Relaxed crystal structures

Ni3S8 (R-3), relaxed in r2SCAN:
{"group": "R-3", "cell": {"a": 8.011, "c": 9.628}, "sites": [["Ni", "9d", 0.5, 0, 0.5], ["S", "6c", 0, 0, 0.1074], ["S", "18f", 0.0664, 0.428, 0.0345]]}

Cu3Se8 (R-3), relaxed in r2SCAN:
{"group": "R-3", "cell": {"a": 8.696, "c": 10.385}, "sites": [["Cu", "9d", 0.5, 0, 0.5], ["Se", "6c", 0, 0, 0.1122], ["Se", "18f", 0.0707, 0.4262, 0.0374]]}

Pd3S8 (R-3), relaxed in r2SCAN:
{"group": "R-3", "cell": {"a": 8.406, "c": 9.888}, "sites": [["Pd", "9d", 0.5, 0, 0.5], ["S", "6c", 0, 0, 0.101], ["S", "18f", 0.0628, 0.4323, 0.0347]]}

Pd3Se6S2 (R-3), relaxed in r2SCAN:
{"group": "R-3", "cell": {"a": 8.772, "c": 10.176}, "sites": [["Pd", "9d", 0.5, 0, 0.5], ["S", "6c", 0, 0, 0.0979], ["Se", "18f", 0.073, 0.4281, 0.0405]]}

Pd3Te2Se6 (R-3), relaxed in r2SCAN:
{"group": "R-3", "cell": {"a": 9.139, "c": 10.694}, "sites": [["Pd", "9d", 0.5, 0, 0.5], ["Te", "6c", 0, 0, 0.1292], ["Se", "18f", 0.0621, 0.4211, 0.0352]]}

Pd3Cl8 (R-3m), relaxed in r2SCAN:
{"group": "R-3m", "cell": {"a": 7.247, "c": 17.429}, "sites": [["Pd", "9d", 0.5, 0, 0.5], ["Cl", "6c", 0, 0, 0.2546], ["Cl", "18h", 0.1555, 0.8445, 0.0943]]}

Ni3Se8 (R-3), relaxed in r2SCAN:
{"group": "R-3", "cell": {"a": 8.518, "c": 10.164}, "sites": [["Ni", "9d", 0.5, 0, 0.5], ["Se", "6c", 0, 0, 0.1173], ["Se", "18f", 0.0722, 0.4213, 0.0378]]}

Rh3Se8 (R-3), relaxed in r2SCAN:
{"group": "R-3", "cell": {"a": 8.569, "c": 10.288}, "sites": [["Rh", "9d", 0.5, 0, 0.5], ["Se", "6c", 0, 0, 0.1204], ["Se", "18f", 0.0745, 0.422, 0.0397]]}

Pd3Se8 (P21), relaxed in r2SCAN:
{"group": "P2_1", "cell": {"a": 5.894, "b": 5.746, "c": 16.899, "beta": 86.31}, "sites": [["Pd", "2a", 0.7499, -0.0009, 0], ["Pd", "2a", 0.2122, -0.0029, 0.2406], ["Pd", "2a", 0.712, 0.5, 0.2396], ["Se", "2a", 0.6394, 0.3883, 0.9567], ["Se", "2a", 0.8608, 0.6098, 0.0433], ["Se", "2a", 0.8368, 0.1082, 0.1982], ["Se", "2a", 0.5844, 0.8869, 0.2853], ["Se", "2a", 0.0842, 0.6086, 0.284], ["Se", "2a", 0.3386, 0.3874, 0.1977], ["Se", "2a", 0.0708, 0.1389, 0.4252], ["Se", "2a", 0.7835, 0.3717, 0.4851]]}

Pd3Se8 (P1), relaxed in r2SCAN:
{"group": "P1", "cell": {"a": 8.256, "b": 8.246, "c": 16.967, "alpha": 85.5, "beta": 93.77, "gamma": 91.34}, "sites": [["Pd", "1a", 0, 0, 0], ["Pd", "1a", 0.5, 0.5, -0.0002], ["Pd", "1a", 0.4999, -0.0001, -0.0001], ["Pd", "1a", -0.0001, 0.5, 0.0001], ["Pd", "1a", 0.2844, 0.2112, 0.2367], ["Pd", "1a", 0.7835, 0.2084, 0.2396], ["Pd", "1a", 0.2826, 0.7088, 0.237], ["Pd", "1a", 0.7848, 0.7104, 0.24], ["Pd", "1a", 0.2157, 0.289, 0.7588], ["Pd", "1a", 0.7172, 0.29, 0.7619], ["Pd", "1a", 0.2173, 0.7905, 0.7609], ["Pd", "1a", 0.7167, 0.788, 0.7638], ["Se", "1a", 0.1292, 0.2605, 0.957], ["Se", "1a", 0.6294, 0.7606, 0.957], ["Se", "1a", 0.2406, 0.8719, 0.957], ["Se", "1a", 0.7406, 0.372, 0.957], ["Se", "1a", 0.8706, 0.7395, 0.043], ["Se", "1a", 0.3708, 0.2395, 0.0426], ["Se", "1a", 0.7592, 0.128, 0.0427], ["Se", "1a", 0.2595, 0.628, 0.0428], ["Se", "1a", 0.1427, -0.0372, 0.1957], ["Se", "1a", 0.6428, 0.4624, 0.1986], ["Se", "1a", 0.5321, 0.8522, 0.1967], ["Se", "1a", 0.0306, 0.3507, 0.1959], ["Se", "1a", 0.9272, -0.0425, 0.2834], ["Se", "1a", 0.4215, 0.4565, 0.283], ["Se", "1a", 0.534, 0.069, 0.2826], ["Se", "1a", 0.036, 0.5673, 0.2819], ["Se", "1a", 0.0755, 0.0417, 0.715], ["Se", "1a", 0.5786, 0.5432, 0.7181], ["Se", "1a", 0.4665, 0.9284, 0.7178], ["Se", "1a", -0.0367, 0.4317, 0.7179], ["Se", "1a", 0.8592, 0.0372, 0.8027], ["Se", "1a", 0.357, 0.5363, 0.8023], ["Se", "1a", 0.4672, 0.1478, 0.8019], ["Se", "1a", -0.0302, 0.6481, 0.804], ["Se", "1a", 0.671, 0.7344, 0.4174], ["Se", "1a", 0.2458, 0.6412, 0.4761], ["Se", "1a", 0.351, 0.1916, 0.5119], ["Se", "1a", 0.7768, 0.2892, 0.4542], ["Se", "1a", 0.848, 0.5519, 0.4892], ["Se", "1a", 0.4763, 0.7984, 0.5057], ["Se", "1a", 0.2477, 0.412, 0.5694], ["Se", "1a", 0.6264, 0.1753, 0.5573]]}
